Relaxed point defects in CuCd2InS4 (I-4)

Each is one defect in a periodic cell, named by the atoms that it adds and removes. Nearby atoms may have rearranged, and its site needn't be the most stable one. Unless it was free, the lattice is the bulk crystal's, which may come from another functional.

In in place of one Cu atom (Cd12Cu5In7S24, charge +1, atomic moments summing to 0.6 μB), relaxed in r2SCAN:
48
Lattice="2.8617 -8.5851 -5.6675 2.8617 8.5851 -5.6675 8.5851 -2.8617 5.6675" pbc="T T T"
Cd 5.663 -2.944 -8.426
S 7.322 -4.211 -7.004
S 4.164 -1.506 -6.989
S 9.904 -1.522 -6.973
S 7.284 1.5 -7.006
S 4.13 4.216 -6.991
Cu 2.871 -2.878 -5.671
Cu 8.57 -2.848 -5.651
Cd 5.734 -0.002 -5.662
Cd 5.81 -5.662 -5.594
S 4.232 1.577 -4.361
S 7.258 -7.302 -4.322
S 4.233 -4.147 -4.323
S 9.934 -4.148 -4.329
S 7.233 -1.55 -4.324
S 9.912 1.558 -4.35
S 7.233 4.126 -4.339
S 12.847 -1.438 -4.187
S 4.342 7.149 -4.194
Cd 2.94 -0.046 -2.926
In 5.799 -8.543 -2.766
Cd 8.584 -5.701 -2.83
Cd 2.926 -5.639 -2.761
In 11.372 -2.899 -2.753
In 5.75 -2.848 -2.834
Cd 8.582 0.007 -2.835
In 5.719 2.855 -2.84
S 1.44 1.483 -1.474
S 10.025 4.262 -1.47
S 10.158 -7.067 -1.35
S 4.409 -1.371 -1.356
S 6.987 1.326 -1.358
S 7.018 -4.37 -1.346
S 10.102 -1.353 -1.318
Cd 8.549 -8.522 -0.054
Cd 2.917 -2.937 -0.058
Cu 5.722 -5.726 -0.028
Cd 8.563 -2.875 0.005
In 0.018 0.004 -0.001
Cu 5.702 -0.028 -0.026
Cu 11.43 -0.03 -0.014
Cd 8.494 2.807 0.027
S 10.096 -4.435 1.315
S 7.064 -1.297 1.322
S 10.101 1.318 1.293
In 8.625 -5.794 2.755
Cd 5.641 -2.809 2.753
In 8.544 0.066 2.752

In in place of one Cd atom (Cd11Cu6In7S24, charge +1), loosely relaxed in r2SCAN:
48
Lattice="2.8617 -8.5851 -5.6675 2.8617 8.5851 -5.6675 8.5851 -2.8617 5.6675" pbc="T T T"
Cd 5.723 -2.871 -8.504
S 7.239 1.54 -7.053
S 4.193 4.176 -7.051
S 7.282 -4.215 -7.002
S 4.165 -1.527 -6.99
S 9.874 -1.498 -6.998
Cu 2.861 -8.557 -5.654
Cd 5.74 -5.747 -5.693
Cu 8.59 -2.877 -5.667
Cu 2.875 2.833 -5.679
Cu 8.559 2.866 -5.674
Cd 5.702 -0.013 -5.641
S 7.24 -7.281 -4.324
S 4.183 -4.206 -4.289
S 9.967 -4.152 -4.33
S 7.222 -1.577 -4.332
S 12.986 -1.519 -4.28
S 4.228 1.565 -4.318
S 9.925 1.564 -4.339
S 7.223 4.165 -4.317
S 4.211 7.286 -4.331
In 5.742 -8.6 -2.866
In 2.86 -5.716 -2.835
Cd 8.599 -5.709 -2.841
In 5.737 -2.851 -2.806
In 11.438 -2.886 -2.797
Cd 2.854 0.011 -2.836
Cd 8.569 0.001 -2.836
In 5.727 2.864 -2.818
S 10.158 -7.086 -1.358
S 10.145 -1.355 -1.351
S 7.021 -4.377 -1.341
S 4.413 -1.355 -1.346
S 7.017 1.348 -1.334
S 1.293 1.366 -1.345
S 10.163 4.373 -1.326
Cd 8.578 -8.556 -0.031
Cu 11.43 -5.745 0.006
Cd 2.876 -2.854 0.014
Cd 8.582 -2.861 0
Cu 5.718 -0.016 0
Cd 8.589 2.848 -0.006
S 10.095 -4.429 1.34
S 7.08 -1.305 1.342
S 10.116 1.293 1.32
In 8.563 -5.701 2.807
Cd 5.728 -2.857 2.841
In 8.598 0.002 2.807

Cd in place of one Cu atom (Cd33Cu15In16S64, charge +1), relaxed in r2SCAN:
128
Lattice="0 -11.4468 -11.335 -11.4468 0 -11.335 11.4468 0 -11.335" pbc="T T T"
S 1.566 -9.947 -29.662
Cd 0.001 -11.446 -28.3
Cu 2.865 -8.581 -28.323
S -1.509 -9.877 -26.992
S 4.217 -9.886 -26.991
S 1.505 -7.287 -26.991
Cd -2.858 -11.443 -25.496
In -5.714 -8.585 -25.508
In 0 -8.585 -25.5
Cd -2.863 -5.735 -25.505
S -4.424 -10.085 -24.016
S 1.299 -10.085 -24.015
S 7.011 -10.082 -24.022
S -1.305 -7.084 -24.016
S 4.421 -7.084 -24.015
S 1.294 -4.374 -24.02
Cu 5.712 -11.442 -22.679
Cd -2.861 -8.588 -22.661
Cd 2.856 -8.585 -22.664
Cu -0.009 -5.731 -22.676
Cd -8.518 -8.52 -22.612
Cd -2.933 -2.924 -22.621
S -7.062 -10.153 -21.327
S -1.353 -10.151 -21.334
S 4.367 -10.147 -21.333
S -4.371 -7.019 -21.334
S 1.35 -7.017 -21.334
S 7.061 -7.005 -21.317
S -1.363 -4.436 -21.329
S 4.387 -4.443 -21.319
S 9.972 -10.018 -21.203
S 1.475 -1.428 -21.206
In -8.519 -11.414 -19.777
In -2.859 -11.444 -19.846
Cd -5.711 -8.57 -19.824
Cd -0.001 -8.586 -19.843
Cd 5.71 -8.584 -19.837
Cd -11.4 -8.512 -19.762
In -8.569 -5.709 -19.828
In -2.876 -5.733 -19.832
In 2.858 -5.731 -19.842
Cd -5.733 -2.871 -19.826
Cd -0.048 -2.932 -19.765
In -2.928 -0.031 -19.775
S -4.162 -9.948 -18.353
S 1.563 -9.944 -18.356
S -1.558 -7.223 -18.355
S 4.161 -7.221 -18.351
S 7.281 -4.227 -18.351
S 7.264 -9.933 -18.326
S -7.287 -7.226 -18.342
S 9.871 -7.212 -18.331
S -4.159 -4.218 -18.343
S 1.574 -4.233 -18.334
S -1.564 -1.497 -18.327
S 4.183 -1.513 -18.329
Cd -5.719 -11.436 -16.992
Cu -2.865 -8.582 -17.026
Cu 2.86 -8.583 -17.023
Cu 8.583 -8.585 -16.999
Cd -11.437 -5.729 -17
Cd -5.722 -5.723 -16.994
Cd -0.011 -5.718 -17.001
Cd 5.721 -5.725 -16.997
Cu -2.865 -2.865 -16.988
Cu 2.863 -2.862 -17.002
Cd -5.73 -0.01 -16.989
S -1.505 -9.878 -15.682
S 4.226 -9.864 -15.681
S -4.212 -7.291 -15.665
S 1.519 -7.271 -15.686
S 7.228 -7.288 -15.666
S -7.232 -4.155 -15.665
S -1.503 -4.159 -15.655
S 4.215 -4.16 -15.667
S 9.926 -4.175 -15.687
S -4.215 -1.56 -15.656
S 1.512 -1.568 -15.658
S 7.219 -1.583 -15.684
Cd -2.936 -11.404 -14.244
In -5.735 -8.571 -14.182
In -0.029 -8.521 -14.233
Cd -8.574 -5.731 -14.177
Cd -2.872 -5.714 -14.175
Cd 2.86 -5.71 -14.168
In -11.418 -2.924 -14.237
In -5.71 -2.874 -14.18
In 0.001 -2.859 -14.166
In 5.711 -2.861 -14.177
Cd -8.513 -0.042 -14.238
Cd 2.858 0.001 -14.161
S 1.43 -9.97 -12.802
S 10.017 -1.475 -12.806
S -1.294 -7.071 -12.681
S 4.436 -7.067 -12.696
S -4.42 -4.363 -12.679
S 1.304 -4.359 -12.679
S 7.006 -4.379 -12.699
S -7.01 -1.364 -12.685
S -1.3 -1.36 -12.68
S 4.424 -1.36 -12.681
Cd -2.926 -8.519 -11.379
Cu -5.724 -5.726 -11.352
Cd -8.52 -2.929 -11.38
Cu 0.005 -5.712 -11.338
Cu 5.721 -5.724 -11.336
Cd -2.857 -2.86 -11.328
Cd 2.862 -2.857 -11.326
Cu -5.712 -0.003 -11.343
Cu -0.001 -0.001 -11.343
S 1.361 -7.005 -9.989
S -1.351 -4.427 -9.996
S 4.372 -4.426 -9.997
S -4.366 -1.297 -9.997
S 1.354 -1.295 -9.998
S 7.064 -1.29 -9.994
In -2.859 -5.714 -8.506
Cd -5.71 -2.862 -8.505
Cd 0 -2.856 -8.506
In 2.86 0 -8.511
S 1.557 -4.221 -7.018
S -1.565 -1.502 -7.02
S 4.163 -1.497 -7.019
Cu -2.865 -2.867 -5.691
Cu 2.865 -2.865 -5.69
Cd 0 0 -5.689
S 1.507 -1.567 -4.347
Cd -0.002 0 -0.002

Cu in place of one Cd atom (Cd31Cu17In16S64, charge -1), relaxed in r2SCAN:
128
Lattice="0 -11.4468 -11.335 -11.4468 0 -11.335 11.4468 0 -11.335" pbc="T T T"
In 2.799 -11.368 -31.145
S 1.44 -9.817 -29.802
Cd 0.042 -11.382 -28.398
Cu 2.803 -8.614 -28.382
S -1.505 -9.881 -27.003
S 4.198 -9.873 -27.01
S 1.501 -7.289 -26.996
Cd -2.852 -11.44 -25.51
Cd 8.583 -11.441 -25.489
In -0.002 -8.589 -25.515
In 5.724 -8.597 -25.505
Cd 2.848 -5.725 -25.51
S -4.425 -10.086 -24.019
S 1.302 -10.089 -24.018
S 7.042 -10.069 -23.997
S -1.301 -7.086 -24.016
S 4.42 -7.085 -24.02
S 1.303 -4.355 -24.012
Cu -5.734 -11.44 -22.671
Cd -2.866 -8.585 -22.664
Cd 2.864 -8.588 -22.664
Cu -0.001 -5.723 -22.677
Cu 5.728 -5.734 -22.672
Cu 11.411 -11.403 -22.626
Cd 8.654 -8.619 -22.588
Cd 2.857 -2.849 -22.642
S -1.355 -10.152 -21.327
S -7.096 -10.145 -21.334
S 4.371 -10.15 -21.326
S -4.373 -7.021 -21.327
S 1.358 -7.019 -21.327
S 7.091 -7.024 -21.33
S -1.352 -4.424 -21.326
S 4.375 -4.428 -21.326
S 1.352 -1.286 -21.324
S 10.216 -10.039 -21.21
In 8.662 -11.389 -19.86
Cd -5.75 -8.586 -19.838
Cd 0.004 -8.586 -19.834
Cd 5.743 -8.582 -19.835
Cu 11.438 -8.585 -19.837
In 8.643 -5.797 -19.808
In -2.865 -5.719 -19.841
In 2.869 -5.723 -19.835
Cd 5.725 -2.861 -19.816
Cd -0.004 -2.839 -19.83
S 10.002 -7.351 -18.468
S -4.171 -9.946 -18.352
S 7.296 -9.944 -18.35
S -1.559 -7.22 -18.352
S 1.559 -4.223 -18.352
S 7.304 -4.245 -18.361
S 4.143 -1.475 -18.368
S 1.563 -9.946 -18.343
S -7.301 -7.227 -18.348
S 4.165 -7.227 -18.345
S -4.162 -4.22 -18.346
S -1.557 -1.489 -18.338
Cu 8.638 -8.557 -17.058
Cd 11.406 -5.793 -17.065
Cd 5.737 -11.442 -17.01
Cu -2.865 -8.585 -17.015
Cu 2.863 -8.585 -16.994
Cd -5.74 -5.732 -17.012
Cd 0.002 -5.721 -16.99
Cd 5.737 -5.72 -16.996
Cu -2.858 -2.859 -17.003
Cu 2.861 -2.853 -17.02
Cu 8.581 -2.873 -17.002
Cd 5.709 -0.003 -16.997
S -1.509 -9.878 -15.66
S 4.225 -9.887 -15.659
S -4.222 -7.289 -15.666
S 1.507 -7.285 -15.653
S 7.248 -7.298 -15.677
S -7.234 -4.157 -15.665
S -1.507 -4.16 -15.653
S 4.216 -4.155 -15.664
S 9.953 -4.178 -15.674
S -4.218 -1.565 -15.658
S 1.497 -1.553 -15.677
S 7.229 -1.562 -15.658
Cd 2.855 -11.436 -14.156
In -0.002 -8.584 -14.157
In 5.724 -8.572 -14.17
Cd -2.86 -5.738 -14.158
Cd 2.865 -5.718 -14.155
Cd 8.585 -5.723 -14.176
In -5.727 -2.864 -14.171
In 0.012 -2.86 -14.17
In 5.723 -2.862 -14.168
In 11.438 -2.863 -14.173
Cd 2.862 -0.006 -14.177
S 1.293 -10.086 -12.673
S -1.297 -7.084 -12.672
S 4.403 -7.099 -12.667
S -4.424 -4.364 -12.68
S 1.291 -4.377 -12.663
S 7.023 -4.365 -12.676
S -7.026 -1.362 -12.679
S -1.306 -1.369 -12.679
S 4.425 -1.359 -12.674
S 10.152 -1.349 -12.669
Cd 2.792 -8.548 -11.257
Cu 0.029 -5.773 -11.286
Cu 5.704 -5.726 -11.337
Cd -2.86 -2.875 -11.307
Cd 2.864 -2.873 -11.323
Cd 8.583 -2.851 -11.322
Cu -0.003 -0.007 -11.343
Cu 5.739 0.001 -11.333
S -1.355 -4.439 -9.988
S 4.345 -4.446 -9.975
S -4.375 -1.294 -9.991
S 1.351 -1.302 -9.989
S 7.105 -1.277 -9.976
S 1.229 -7.135 -9.872
In 2.785 -5.782 -8.528
Cd -0.004 -2.883 -8.493
Cd 5.728 -2.862 -8.516
In -2.867 -0.002 -8.501
In 2.861 -0.002 -8.505
S 1.553 -4.238 -7.009
S -1.564 -1.502 -7.01
S 4.166 -1.502 -7.019
Cu 2.857 -2.866 -5.687
Cd -0.003 -0.003 -5.654
S 1.51 -1.567 -4.325
